Relaxed point defects in K2SrZn2O4 (Pnna)

Each is one defect in a periodic cell, named by the atoms that it adds and removes. Nearby atoms may have rearranged, and its site needn't be the most stable one. Unless it was free, the lattice is the bulk crystal's, which may come from another functional.

Sr in place of one O atom (K16O31Sr9Zn16, charge +3, atomic moments summing to 0.5 μB), loosely relaxed in r2SCAN:
72
Lattice="-5.9546 0 -9.4282 -5.9546 0 9.4282 -5.9546 10.2334 0" pbc="T T T"
O -5.9 0.949 -7.662
Zn -9.946 7.707 -7.187
Zn -4.42 0.101 -6.753
O -8.819 6.157 -6.76
O -11.213 8.715 -5.962
Sr -13.32 10.208 -5.767
K -8.374 3.595 -5.646
K -9.503 6.335 -4.278
K -11.142 3.27 -3.993
K -5.864 3.775 -4.006
O -5.985 0.994 -3.841
Sr -3.741 1.741 -3.826
O -14.016 8.846 -3.708
O -8.345 8.734 -3.635
Sr -10.85 8.905 -3.595
O -8.879 4.227 -2.963
O -5.982 6.159 -2.929
O -11.878 6.371 -2.948
Zn -7.299 0.194 -2.637
Zn -13.37 5.177 -2.357
Zn -6.993 7.754 -2.401
Zn -13.176 7.748 -2.193
Zn -7.471 5.265 -2.065
Zn -8.193 2.764 -1.956
O -8.881 1.04 -1.911
O -2.87 1.068 -1.663
O -12.13 9.266 -1.53
O -12.478 3.783 -1.211
O -14.272 6.485 -1.158
Sr -4.471 5.11 -1.074
Sr -10.433 5.322 -1.06
O -6.749 3.705 -1.03
O -8.176 6.7 -0.976
K -11.141 1.553 -0.727
K -15.634 8.683 -0.654
K -5.244 1.565 -0.641
K -9.676 8.782 -0.596
K -6.657 8.695 0.61
K -8.149 1.48 0.725
K -2.28 1.52 0.83
O -9.703 3.609 0.902
Sr -13.38 5.146 0.866
O -5.172 6.606 0.896
K -12.638 8.622 0.866
O -3.724 3.617 0.972
Sr -7.398 5.219 0.97
O -11.131 6.588 1
O -8.869 9.247 1.847
O -5.926 0.941 1.88
O -14.87 9.373 1.885
Zn -10.413 5.091 2.05
Zn -4.414 5.155 1.99
Zn -10.986 2.61 2.088
Zn -4.959 2.563 2.337
Zn -9.879 7.643 2.323
Zn -10.357 10.218 2.611
O -11.95 4.121 2.811
O -8.921 6.01 2.86
O -5.804 4.216 2.96
O -11.077 8.696 3.701
Sr -13.233 9.963 3.721
O -3.718 1.434 3.76
K -8.102 3.609 3.802
K -12.539 6.612 3.903
K -6.699 6.638 3.944
K -9.647 6.713 5.358
O -7.175 1.512 5.505
Sr -10.243 10.083 5.681
O -8.96 4.017 6.404
Zn -7.483 0.023 6.805
Zn -7.735 2.634 7.298
O -11.869 9.362 7.464

Sr in place of one K atom (K15O32Sr9Zn16, charge +1), relaxed in r2SCAN:
72
Lattice="-5.9546 0 -9.4282 -5.9546 0 9.4282 -5.9546 10.2334 0" pbc="T T T"
O -5.962 0.979 -7.624
Zn -9.941 7.742 -7.067
Zn -4.455 0.077 -6.773
O -8.905 6.132 -6.591
Sr -7.42 0.033 -5.734
O -11.114 8.783 -5.723
K -8.294 3.633 -5.424
Sr -5.191 3.423 -4.065
K -9.682 6.648 -4.059
K -11.214 3.511 -4.042
O -8.133 8.686 -3.719
O -14.071 8.793 -3.729
Sr -10.372 10.097 -3.674
O -6.653 1.562 -3.631
O -5.954 5.908 -3.003
O -9.007 4.136 -2.868
O -11.956 6.028 -2.927
Zn -7.403 0.011 -2.589
Zn -6.93 7.592 -2.406
Zn -12.93 7.651 -2.384
Zn -7.957 2.564 -2.316
Zn -13.473 5.064 -2.18
Zn -7.481 5.08 -2.131
O -8.922 0.94 -1.817
O -2.952 0.873 -1.808
O -11.893 9.235 -1.816
O -12.736 3.611 -1.056
O -14.163 6.552 -1.064
O -6.721 3.628 -1.013
Sr -10.479 5.099 -1.012
Sr -4.494 5.159 -0.98
O -8.115 6.583 -1.029
K -11.179 1.575 -0.703
K -5.201 1.559 -0.674
K -9.642 8.622 -0.661
K -15.573 8.682 -0.65
K -6.662 8.716 0.626
K -8.179 1.621 0.676
K -2.252 1.592 0.672
K -12.632 8.692 0.694
O -9.785 3.632 1.002
O -3.732 3.676 1.006
Sr -13.415 5.14 0.967
Sr -7.437 5.166 1.002
O -11.182 6.582 1.034
O -5.191 6.647 1.006
O -5.953 0.981 1.835
O -8.898 9.274 1.826
O -14.863 9.373 1.867
Zn -10.428 5.129 2.137
Zn -4.465 5.168 2.101
Zn -10.93 2.58 2.316
Zn -4.922 2.585 2.339
Zn -9.935 7.688 2.369
Zn -4.436 0.024 2.583
O -5.938 4.189 2.878
O -8.913 6.081 2.881
O -11.841 4.169 3.107
O -3.712 1.498 3.691
O -11.12 8.776 3.695
Sr -13.325 10.182 3.726
O -9.9 1.592 3.877
K -8.134 3.499 3.978
K -12.637 6.725 3.987
K -6.685 6.736 4.007
K -9.675 6.759 5.392
Sr -4.421 0.002 5.709
O -6.732 1.432 5.72
O -9.052 4.062 6.489
Zn -13.356 10.157 6.833
Zn -7.931 2.487 7.05
O -11.826 9.177 7.526

Zn in place of one O atom (K16O31Sr8Zn17, charge +2), loosely relaxed in r2SCAN:
72
Lattice="-5.9546 0 -9.4282 -5.9546 0 9.4282 -5.9546 10.2334 0" pbc="T T T"
Zn -9.982 7.706 -7.17
O -8.949 6.115 -6.547
O -11.304 8.857 -6.03
Sr -13.582 9.849 -5.735
Zn -5.456 1.953 -5.647
K -8.249 3.488 -5.306
O -6.51 1.303 -4.216
K -9.65 6.641 -4.065
K -11.247 3.614 -4.008
O -8.159 8.733 -3.727
Sr -10.397 9.973 -3.709
O -14.183 8.811 -3.635
K -5.369 3.65 -3.501
O -11.931 6.186 -2.868
Zn -7.378 0.189 -2.766
O -9.019 4.324 -2.842
O -5.947 6.137 -2.845
Zn -6.962 7.745 -2.381
Zn -12.977 7.766 -2.339
Zn -13.393 5.166 -2.075
Zn -7.49 5.274 -2.053
O -8.88 1.076 -1.969
Zn -8.234 2.816 -1.982
O -3.008 0.963 -1.809
O -11.987 9.403 -1.819
K -11.257 1.612 -1.215
O -6.765 3.698 -1.031
Sr -10.487 5.335 -0.958
O -12.716 3.679 -0.933
Sr -4.418 5.274 -0.922
O -14.109 6.642 -0.947
O -8.193 6.7 -0.942
K -15.553 8.797 -0.783
K -9.698 8.773 -0.723
K -5.205 1.642 -0.639
K -8.14 1.487 0.647
K -6.718 8.55 0.6
K -2.22 1.57 0.715
K -12.654 8.601 0.691
O -9.67 3.695 0.795
O -3.762 3.628 1.026
Sr -13.455 5.127 1.034
Sr -7.432 5.111 1.033
O -5.214 6.55 1.037
O -11.287 6.455 1.227
Zn -10.923 2.462 1.515
O -8.975 9.186 1.73
O -5.983 0.935 1.82
O -14.915 9.328 1.775
Zn -10.408 4.984 2.207
Zn -4.476 5.084 2.168
Zn -10.468 0.13 2.397
Zn -4.955 2.527 2.395
Zn -9.978 7.592 2.35
Zn -10.446 10.184 2.513
O -5.988 4.124 2.918
O -8.929 6 2.907
O -11.751 3.749 2.982
O -3.724 1.408 3.635
O -11.08 8.717 3.702
Sr -13.403 10.207 3.694
O -9.604 1.246 3.932
K -6.635 6.61 4.003
K -12.636 6.691 4.036
K -8.261 3.471 4.068
K -9.647 6.678 5.405
Sr -10.463 10.205 5.622
O -6.724 1.519 5.759
O -8.932 4.219 6.563
Zn -7.481 0.025 6.793
Zn -8.005 2.59 7.091
O -11.908 9.328 7.587

Zn in place of one O atom (K16O31Sr8Zn17, charge +4), loosely relaxed in r2SCAN:
72
Lattice="-5.9546 0 -9.4282 -5.9546 0 9.4282 -5.9546 10.2334 0" pbc="T T T"
O -5.723 1.272 -7.695
Zn -9.892 7.67 -7.052
Zn -10.508 10.168 -7.106
O -8.927 6.115 -6.406
Zn -5.868 2.106 -5.916
O -11.186 8.812 -5.922
Sr -13.504 9.773 -5.754
K -8.38 3.622 -5.292
O -6.215 1.204 -4.34
K -9.629 6.562 -3.956
K -11.248 3.466 -3.947
O -8.09 8.623 -3.765
Sr -10.379 9.785 -3.686
O -14.089 8.762 -3.628
K -5.34 3.611 -3.53
O -8.982 4.279 -2.772
O -11.911 6.011 -2.778
O -5.857 6.08 -2.809
Zn -7.312 0.099 -2.722
Zn -6.88 7.684 -2.38
Zn -12.932 7.624 -2.305
Zn -7.42 5.232 -2.03
O -3.05 0.792 -1.883
O -8.781 1.016 -1.924
Zn -8.19 2.779 -1.935
Zn -13.264 4.947 -1.859
O -11.902 9.281 -1.873
K -11.257 1.51 -1.203
O -6.713 3.666 -1
O -14.078 6.553 -0.961
Sr -4.385 5.181 -0.875
Sr -10.344 5.433 -0.901
O -8.07 6.709 -0.934
K -15.546 8.66 -0.716
K -9.656 8.718 -0.659
K -5.195 1.596 -0.627
O -12.34 3.789 -0.438
K -2.238 1.607 0.62
K -6.698 8.555 0.555
K -12.576 8.701 0.646
K -8.171 1.564 0.739
O -9.499 3.809 0.957
Zn -11.299 3.133 1.061
O -3.734 3.646 1.087
Sr -7.344 5.167 1.06
O -5.072 6.613 1.056
Sr -13.46 5.388 1.15
O -11.21 6.559 1.276
O -8.91 9.23 1.744
O -5.937 0.933 1.836
O -14.833 9.385 1.883
Zn -4.444 5.103 2.205
Zn -10.307 5.11 2.272
Zn -4.924 2.539 2.401
Zn -9.903 7.652 2.412
Zn -4.391 0.016 2.529
O -11.797 3.923 2.968
O -5.935 4.137 2.982
O -8.828 6.082 2.993
O -3.692 1.419 3.729
O -11.013 8.741 3.727
Sr -13.159 9.96 3.683
K -8.253 3.457 3.884
K -12.521 6.624 4.11
K -6.545 6.559 4.114
O -7.032 1.446 5.524
K -9.511 6.576 5.514
Sr -10.287 10.102 5.65
Zn -8.304 2.346 6.732
O -8.815 4.113 6.654
Zn -13.406 10.142 6.745
O -11.836 9.323 7.52

Zn in place of one O atom (K16O31Sr8Zn17, charge -2, atomic moments summing to 1 μB), relaxed in r2SCAN:
72
Lattice="-5.9546 0 -9.4282 -5.9546 0 9.4282 -5.9546 10.2334 0" pbc="T T T"
O -5.899 0.922 -7.906
Zn -9.954 7.723 -6.991
O -9.056 6.076 -6.363
Sr -7.26 0.229 -5.82
O -11.141 8.874 -5.825
K -8.267 3.611 -5.348
K -11.198 3.398 -4.119
K -5.424 3.628 -4.019
K -9.779 6.515 -3.921
O -14.03 8.733 -3.792
O -8.106 8.577 -3.746
Sr -10.303 9.75 -3.667
O -6.847 1.501 -3.641
O -12.224 5.827 -3.146
O -6.069 5.931 -2.937
O -9.07 4.065 -2.795
Zn -13.288 10.136 -2.61
Zn -13.029 7.486 -2.447
Zn -6.996 7.562 -2.366
Zn -7.98 2.486 -2.274
Zn -7.557 5.038 -2.049
O -11.845 9 -1.91
O -2.899 0.629 -1.785
O -8.806 0.805 -1.666
O -14.265 6.565 -1.136
Sr -10.536 5.253 -0.952
O -8.203 6.596 -1.002
K -5.093 1.678 -0.901
K -11.125 1.793 -0.913
O -6.787 3.618 -0.93
Sr -4.568 5.149 -0.937
O -12.489 3.961 -0.591
K -15.573 8.719 -0.559
K -9.632 8.687 -0.485
K -2.069 1.936 0.354
K -12.614 8.794 0.571
K -6.614 8.754 0.585
K -8.092 1.734 0.778
O -9.718 3.818 0.818
O -3.774 3.731 1.026
Sr -7.561 5.088 1.047
Sr -13.491 5.345 1.071
O -11.195 6.718 1.103
O -5.214 6.652 1.093
O -5.735 0.857 1.617
O -14.761 9.206 1.895
O -8.732 9.177 1.97
Zn -10.501 5.089 2.132
Zn -4.916 2.538 2.236
Zn -10.957 2.62 2.218
Zn -4.561 5.146 2.188
Zn -9.966 7.689 2.425
Zn -4.273 0.006 2.566
Zn -10.269 0.171 2.57
O -6.035 4.072 2.812
O -12.111 4.213 2.775
O -9.042 6.071 2.969
O -3.701 1.527 3.662
Sr -13.123 10.158 3.726
K -6.834 7.05 3.837
O -11.039 8.782 3.755
Zn -9.431 1.892 3.962
K -12.688 6.763 4.014
K -7.936 4.379 4.499
K -9.8 6.821 5.531
Sr -10.232 10.201 5.719
O -6.388 1.236 5.823
Zn -8.635 2.05 6.206
Zn -13.234 10.091 6.842
O -9.122 3.874 6.912
Zn -7.546 4.82 7.482
O -11.722 9.027 7.487

Zn in place of one O atom (K16O31Sr8Zn17, charge -4), loosely relaxed in r2SCAN:
72
Lattice="-5.9546 0 -9.4282 -5.9546 0 9.4282 -5.9546 10.2334 0" pbc="T T T"
O -5.905 0.847 -7.799
Zn -10.016 7.603 -7.005
O -9.113 5.96 -6.365
Sr -7.238 0.153 -5.773
O -11.144 8.687 -5.755
K -8.329 3.558 -5.333
K -11.244 3.418 -4.099
K -5.568 3.679 -3.974
K -9.819 6.559 -3.978
O -8.071 8.635 -3.758
O -14.034 8.76 -3.758
O -7.08 1.57 -3.676
Sr -10.254 9.683 -3.673
O -12.287 5.858 -3.21
O -6.083 6.035 -2.94
O -9.105 4.162 -2.824
Zn -13.277 10.206 -2.574
Zn -13.045 7.53 -2.474
Zn -6.988 7.681 -2.385
Zn -8.062 2.562 -2.212
Zn -7.601 5.143 -2.069
O -11.835 9.028 -1.915
O -2.86 0.716 -1.711
O -8.776 0.837 -1.543
O -14.284 6.614 -1.157
O -6.759 3.704 -1.009
Sr -10.599 5.402 -1.013
O -8.221 6.712 -1.03
K -5.135 1.703 -0.852
Sr -4.635 5.186 -0.947
K -11.011 1.917 -0.692
O -12.522 4 -0.658
K -15.585 8.758 -0.557
K -9.627 8.788 -0.448
K -2.006 1.984 0.444
O -9.57 4.002 0.51
K -12.638 8.775 0.528
K -6.588 8.769 0.599
K -8.079 1.883 0.923
O -3.835 3.69 0.953
Sr -7.586 5.205 0.999
Sr -13.54 5.383 1.039
O -5.284 6.587 1.086
O -11.271 6.659 1.09
O -5.702 0.753 1.592
O -14.746 8.997 1.881
Zn -10.491 4.799 2.047
O -8.705 9.006 2.014
Zn -4.904 2.448 2.241
Zn -4.621 5.047 2.179
Zn -10.04 7.546 2.388
Zn -11.183 2.489 2.609
Zn -10.2 10.111 2.566
Zn -10.162 0.029 2.714
O -6.102 3.951 2.744
O -12.28 4.225 2.703
O -9.129 5.943 2.946
O -3.645 1.449 3.564
Sr -13.09 10.116 3.713
K -6.98 7.028 3.814
O -11.005 8.694 3.783
Zn -9.475 1.816 4.017
K -12.724 6.726 3.969
K -7.971 4.283 4.448
K -9.78 6.765 5.5
O -6.243 1.166 5.642
Sr -10.18 10.2 5.73
Zn -8.945 2.133 6.279
Zn -7.249 0.04 6.807
O -9.222 4.009 6.878
Zn -7.598 4.865 7.439
O -11.745 9.147 7.538

Zn in place of one O atom (K16O31Sr8Zn17, charge +3, atomic moments summing to 0.6 μB), loosely relaxed in r2SCAN:
72
Lattice="-5.9546 0 -9.4282 -5.9546 0 9.4282 -5.9546 10.2334 0" pbc="T T T"
O -5.788 1.192 -7.746
Zn -9.915 7.685 -7.059
Zn -4.43 0.042 -6.935
O -8.938 6.107 -6.41
Zn -5.452 2.02 -5.863
O -11.186 8.803 -5.908
Sr -13.463 9.875 -5.812
K -8.247 3.498 -5.308
O -6.332 1.257 -4.287
K -11.207 3.484 -3.989
K -9.644 6.566 -3.969
O -8.099 8.628 -3.753
O -14.08 8.772 -3.681
Sr -10.4 9.837 -3.71
K -5.348 3.618 -3.527
Zn -7.303 0.135 -2.787
O -8.968 4.276 -2.797
O -11.93 6.012 -2.786
O -5.862 6.083 -2.803
Zn -6.887 7.683 -2.358
Zn -12.943 7.642 -2.322
Zn -7.428 5.23 -2.03
O -3.05 0.803 -1.889
O -8.791 1.007 -1.922
Zn -8.192 2.768 -1.945
Zn -13.27 4.943 -1.852
O -11.92 9.289 -1.877
K -11.272 1.524 -1.221
O -6.722 3.666 -1
O -14.092 6.555 -0.966
Sr -4.395 5.187 -0.865
Sr -10.363 5.41 -0.898
O -8.074 6.705 -0.925
K -15.532 8.7 -0.703
K -9.655 8.714 -0.672
K -5.219 1.584 -0.645
O -12.354 3.793 -0.417
K -2.258 1.615 0.604
K -6.646 8.623 0.597
K -12.572 8.701 0.643
K -8.213 1.561 0.75
O -9.534 3.812 0.914
Zn -11.323 3.06 1.106
O -3.752 3.646 1.079
Sr -7.361 5.173 1.061
O -5.096 6.601 1.061
Sr -13.458 5.385 1.158
O -11.216 6.554 1.274
O -8.929 9.228 1.742
O -5.957 0.934 1.818
O -14.825 9.334 1.856
Zn -4.45 5.096 2.222
Zn -10.33 5.081 2.271
Zn -4.946 2.541 2.392
Zn -9.914 7.647 2.418
Zn -4.418 0.006 2.527
O -11.743 3.871 3.009
O -5.962 4.139 2.965
O -8.851 6.067 2.984
O -3.752 1.425 3.726
O -11.062 8.74 3.711
Sr -13.203 10.003 3.683
K -8.258 3.452 3.893
K -12.545 6.623 4.118
K -6.575 6.59 4.101
K -9.511 6.577 5.509
O -6.932 1.447 5.59
Sr -10.293 10.092 5.633
Zn -8.279 2.346 6.709
O -8.823 4.108 6.663
Zn -13.404 10.136 6.758
O -11.831 9.31 7.528

Zn in place of one O atom (K16O31Sr8Zn17, charge -1, atomic moments summing to 0.6 μB), loosely relaxed in r2SCAN:
72
Lattice="-5.9546 0 -9.4282 -5.9546 0 9.4282 -5.9546 10.2334 0" pbc="T T T"
O -5.932 0.945 -7.896
Zn -9.945 7.756 -7.004
O -9.029 6.112 -6.399
Sr -7.313 0.222 -5.812
O -11.153 8.882 -5.823
K -8.252 3.609 -5.374
K -11.184 3.401 -4.106
K -5.367 3.64 -4.021
K -9.763 6.487 -3.945
O -8.102 8.563 -3.752
O -14.034 8.746 -3.799
O -6.751 1.485 -3.654
Sr -10.317 9.722 -3.645
O -12.207 5.84 -3.126
O -6.048 5.917 -2.939
O -9.036 4.058 -2.817
Zn -13.285 10.138 -2.618
Zn -13.035 7.485 -2.43
Zn -6.982 7.544 -2.365
Zn -7.939 2.484 -2.309
Zn -7.535 5.031 -2.049
Zn -13.483 4.818 -1.938
O -11.867 9.003 -1.876
O -2.918 0.617 -1.809
O -8.81 0.825 -1.714
O -14.265 6.546 -1.123
Sr -10.518 5.253 -0.972
O -8.187 6.588 -1.001
K -5.107 1.646 -0.87
K -11.147 1.754 -0.942
O -6.778 3.601 -0.934
Sr -4.555 5.141 -0.935
O -12.469 3.94 -0.592
K -15.57 8.71 -0.566
K -9.642 8.663 -0.478
K -2.089 1.916 0.332
K -12.636 8.779 0.609
K -6.64 8.754 0.581
K -8.114 1.716 0.742
O -9.709 3.813 0.816
O -3.759 3.734 1.039
Sr -7.54 5.096 1.041
Sr -13.461 5.324 1.084
O -11.203 6.704 1.114
O -5.203 6.675 1.091
O -5.798 0.891 1.678
O -14.805 9.311 1.898
O -8.774 9.191 1.973
Zn -10.919 2.631 2.112
Zn -10.479 5.103 2.131
Zn -4.905 2.555 2.246
Zn -4.548 5.168 2.179
Zn -9.984 7.695 2.435
Zn -4.312 0.022 2.569
Zn -10.346 0.19 2.589
O -6.022 4.086 2.823
O -12.046 4.153 2.79
O -9.043 6.086 2.981
O -3.712 1.523 3.684
O -11.096 8.798 3.747
Sr -13.177 10.144 3.736
K -6.83 7.049 3.842
Zn -9.493 1.92 4.009
K -12.667 6.727 4.019
K -7.907 4.419 4.529
K -9.798 6.838 5.542
Sr -10.257 10.199 5.717
O -6.468 1.254 5.804
Zn -8.561 2.042 6.21
Zn -13.248 10.061 6.849
O -9.091 3.845 6.913
O -11.722 9.031 7.478

Zn in place of one O atom (K16O31Sr8Zn17, charge -3, atomic moments summing to 0.5 μB), loosely relaxed in r2SCAN:
72
Lattice="-5.9546 0 -9.4282 -5.9546 0 9.4282 -5.9546 10.2334 0" pbc="T T T"
O -5.899 0.865 -7.779
Zn -10.018 7.609 -6.999
O -9.139 5.957 -6.346
Sr -7.266 0.137 -5.778
O -11.152 8.726 -5.771
K -8.328 3.56 -5.332
K -11.23 3.427 -4.096
K -5.557 3.704 -3.97
K -9.817 6.559 -3.951
O -8.092 8.637 -3.754
O -14.042 8.756 -3.765
O -7.009 1.55 -3.672
Sr -10.266 9.703 -3.682
O -12.284 5.856 -3.207
O -6.084 6.044 -2.929
O -9.081 4.14 -2.816
Zn -13.279 10.189 -2.59
Zn -13.052 7.523 -2.476
Zn -6.995 7.689 -2.381
Zn -8.024 2.551 -2.225
Zn -7.59 5.14 -2.061
O -11.84 9.019 -1.93
O -2.883 0.718 -1.731
O -8.753 0.84 -1.559
O -14.28 6.612 -1.158
O -6.756 3.693 -1.007
Sr -10.586 5.38 -1
O -8.226 6.703 -1.032
Sr -4.626 5.186 -0.944
K -5.142 1.691 -0.847
K -11.001 1.907 -0.698
O -12.518 3.996 -0.65
K -15.588 8.754 -0.571
K -9.63 8.781 -0.459
K -2.008 1.973 0.426
K -12.632 8.776 0.517
O -9.579 3.981 0.565
K -6.592 8.773 0.605
K -8.072 1.871 0.917
O -3.834 3.679 0.959
Sr -7.58 5.2 1.002
Sr -13.545 5.388 1.037
O -5.287 6.587 1.101
O -11.263 6.669 1.093
O -5.705 0.76 1.601
O -14.744 8.991 1.869
O -8.719 9.025 2.007
Zn -10.506 4.851 2.054
Zn -4.891 2.445 2.243
Zn -4.62 5.04 2.17
Zn -10.031 7.555 2.396
Zn -11.195 2.525 2.59
Zn -10.215 10.114 2.577
Zn -10.16 0.034 2.671
O -12.274 4.242 2.713
O -6.092 3.94 2.752
O -9.113 5.951 2.951
O -3.648 1.451 3.573
Sr -13.102 10.088 3.705
K -6.947 7.015 3.817
O -11.01 8.691 3.785
Zn -9.504 1.811 4.018
K -12.738 6.724 3.977
K -7.973 4.267 4.44
K -9.78 6.763 5.496
O -6.274 1.179 5.62
Sr -10.205 10.194 5.731
Zn -8.924 2.142 6.28
Zn -7.267 0.043 6.792
O -9.209 4.003 6.879
Zn -7.59 4.864 7.445
O -11.765 9.166 7.54

Zn in place of one K atom (K15O32Sr8Zn17, charge +1), loosely relaxed in r2SCAN:
72
Lattice="-5.9546 0 -9.4282 -5.9546 0 9.4282 -5.9546 10.2334 0" pbc="T T T"
O -5.971 1.018 -7.551
Zn -9.925 7.726 -7.088
Zn -4.457 0.06 -6.759
O -8.869 6.116 -6.616
Sr -13.397 10.215 -5.754
O -11.12 8.76 -5.745
K -8.023 3.59 -5.357
Zn -4.865 2.915 -4.225
K -11.14 3.477 -4.088
K -9.691 6.63 -4.074
O -8.145 8.716 -3.72
O -14.086 8.838 -3.74
Sr -10.353 10.014 -3.639
O -6.363 1.721 -3.541
O -12.035 5.983 -2.989
O -8.974 4.185 -2.882
O -5.982 6.134 -2.828
Zn -7.362 0.061 -2.599
Zn -12.984 7.634 -2.447
Zn -7.833 2.662 -2.321
Zn -6.993 7.707 -2.345
Zn -7.492 5.172 -2.129
O -8.852 1.037 -1.903
O -2.982 0.831 -1.787
O -11.938 9.192 -1.824
O -14.295 6.473 -1.261
O -12.867 3.584 -1.126
Sr -4.595 5.017 -1.122
Sr -10.465 5.139 -0.999
O -8.262 6.63 -1.003
O -6.835 3.721 -0.894
K -11.157 1.631 -0.702
K -5.202 1.678 -0.749
K -15.591 8.634 -0.687
K -9.679 8.711 -0.608
K -2.24 1.606 0.645
K -8.17 1.693 0.661
K -12.609 8.738 0.73
K -6.647 8.745 0.657
Sr -13.558 5.238 0.801
O -9.926 3.623 1.018
O -3.734 3.669 0.965
Sr -7.401 5.274 0.998
O -5.168 6.654 0.99
O -11.342 6.495 1.163
O -5.927 0.99 1.804
O -14.883 9.381 1.828
O -8.9 9.263 1.859
Zn -4.448 5.155 2.075
Zn -10.454 5.105 2.233
Zn -4.896 2.596 2.315
Zn -10.92 2.572 2.405
Zn -9.968 7.693 2.42
Zn -4.433 0.045 2.597
O -8.901 6.119 2.829
O -5.927 4.193 2.864
O -11.391 4.043 3.641
O -3.657 1.514 3.686
O -11.148 8.787 3.694
Sr -13.354 10.206 3.727
K -8.17 3.564 3.925
O -9.808 1.5 3.966
K -6.674 6.719 3.963
K -12.603 6.643 4.065
K -9.715 6.624 5.375
Sr -4.424 -0.001 5.717
O -6.752 1.454 5.684
O -9.319 3.845 6.357
Zn -13.358 10.204 6.831
Zn -8.028 2.445 6.975
Zn -7.587 4.977 7.136
O -11.843 9.292 7.594

K in place of one Sr atom (K33O64Sr15Zn32, charge -1), relaxed in r2SCAN:
144
Lattice="0 10.2334 -9.4282 0 -10.2334 -9.4282 -11.9091 0 -9.4282" pbc="T T T"
Zn -10.42 -0.002 -25.693
O -11.243 -1.542 -24.789
O -9.599 1.541 -24.792
Sr -7.496 0.018 -24.549
K -9.696 -3.418 -22.91
K -11.143 3.417 -22.915
O -7.974 -1.548 -22.596
K -10.419 0 -22.541
O -6.724 1.472 -22.529
O -11.889 6.064 -21.754
O -11.902 -4.116 -21.717
O -8.939 4.112 -21.717
Zn -7.43 -0.045 -21.437
Zn -6.895 -2.579 -21.21
Zn -7.891 2.529 -21.138
O -5.873 -0.979 -20.669
O -8.782 0.925 -20.477
Sr -10.413 -5.079 -19.867
O -8.142 -3.627 -19.862
Sr -10.428 5.077 -19.867
O -6.69 3.664 -19.837
K -11.184 -8.65 -19.555
K -9.691 -1.543 -19.577
K -11.152 1.54 -19.578
K -3.668 -1.576 -19.513
K -5.247 1.551 -19.539
K -6.695 -1.567 -18.202
K -2.26 1.561 -18.171
K -8.189 1.609 -18.062
O -9.712 -6.553 -17.917
Sr -7.449 -5.126 -17.861
Sr -7.449 5.143 -17.854
O -11.129 6.55 -17.915
O -11.121 -3.635 -17.839
O -5.18 -3.631 -17.84
O -9.719 3.634 -17.839
O -3.739 3.638 -17.84
O -0.015 0.979 -17.06
O -8.915 9.248 -17.054
O -8.915 -0.96 -17.022
O -2.949 -0.962 -17.015
O -5.951 0.941 -17.031
Zn -10.41 -5.118 -16.739
Zn -4.465 -5.118 -16.743
Zn -10.431 5.115 -16.737
Zn -4.466 5.116 -16.733
Zn -10.879 -7.658 -16.561
Zn -9.963 7.654 -16.553
Zn -9.93 -2.562 -16.501
Zn -3.986 -2.559 -16.493
Zn -10.911 2.558 -16.506
Zn -4.941 2.557 -16.503
Zn -10.421 -0.002 -16.259
Zn -4.45 -0.004 -16.25
O -5.963 -6.071 -15.961
O -8.907 -4.167 -15.957
O -2.968 -4.166 -15.96
O -5.977 4.157 -15.977
O -8.932 6.068 -15.96
O -11.139 -1.485 -15.154
O -9.702 1.482 -15.155
O -3.778 1.495 -15.151
O -5.177 -1.485 -15.145
Sr -7.426 -0.015 -15.137
Sr -1.434 -0.02 -15.125
K -8.171 -6.683 -14.784
K -0.76 -3.554 -14.785
K -6.675 -3.541 -14.832
K -2.234 3.519 -14.812
K -8.211 3.555 -14.818
K -6.696 6.711 -14.808
K -5.219 -6.712 -13.455
K -9.656 -3.559 -13.458
K -3.715 -3.524 -13.453
K -5.226 3.533 -13.472
K -11.184 3.556 -13.459
K -3.705 6.699 -13.471
O -0.956 1.548 -13.174
O -8.163 -1.485 -13.132
O -2.207 -1.475 -13.106
Sr -10.42 -0.002 -13.148
Sr -4.442 0.017 -13.138
O -6.742 1.482 -13.135
O -2.984 -6.064 -12.337
O -5.951 -4.171 -12.335
O -8.951 4.171 -12.326
O -3.017 4.202 -12.32
O -5.913 6.029 -12.317
Zn -7.442 -0.001 -12.024
Zn -1.501 0.043 -12.019
Zn -1.969 -7.67 -11.792
Zn -6.966 -2.565 -11.788
Zn -7.932 2.563 -11.783
Zn -2.033 2.577 -11.786
Zn -1.001 7.67 -11.778
Zn -1.041 -2.532 -11.716
Zn -7.449 5.122 -11.553
Zn -1.482 5.11 -11.556
Zn -7.442 -5.133 -11.545
Zn -1.492 -5.104 -11.546
O -2.99 -9.272 -11.256
O -11.894 -0.954 -11.25
O -5.941 -0.964 -11.257
O -8.946 0.954 -11.252
O -3.056 0.977 -11.246
O -0.152 -0.927 -11.053
O -0.775 -6.596 -10.456
O -8.159 -3.64 -10.455
Sr -4.466 -5.117 -10.421
O -2.243 -3.665 -10.411
O -6.74 3.636 -10.44
O -0.789 3.624 -10.436
Sr -4.464 5.115 -10.432
O -2.192 6.594 -10.44
K -9.657 -1.585 -10.123
K -3.683 -1.553 -10.111
K -5.262 1.574 -10.087
K -2.237 1.562 -8.777
K -6.671 -1.562 -8.741
K -8.232 1.579 -8.714
K -0.699 8.652 -8.713
K -0.744 -1.611 -8.636
Sr -1.484 -5.144 -8.427
O -5.191 -3.639 -8.411
O -3.749 3.627 -8.413
Sr -1.483 5.123 -8.433
O -2.982 -0.944 -7.601
O -5.983 0.959 -7.588
O -0.018 0.956 -7.596
Zn -3.991 -2.56 -7.07
Zn -4.945 2.556 -7.069
Zn -4.483 0.001 -6.82
O 0 -6.071 -6.536
O -2.954 -4.159 -6.547
O -0.024 4.161 -6.531
O -5.155 -1.497 -5.721
Sr -1.507 0.013 -5.708
O -3.757 1.484 -5.716
K -0.72 -3.557 -5.388
K -2.257 3.539 -5.405
O -2.189 -1.484 -3.705
Sr -4.49 -0.019 -3.707
O -0.768 1.483 -3.704
Zn -1.489 0 -2.595
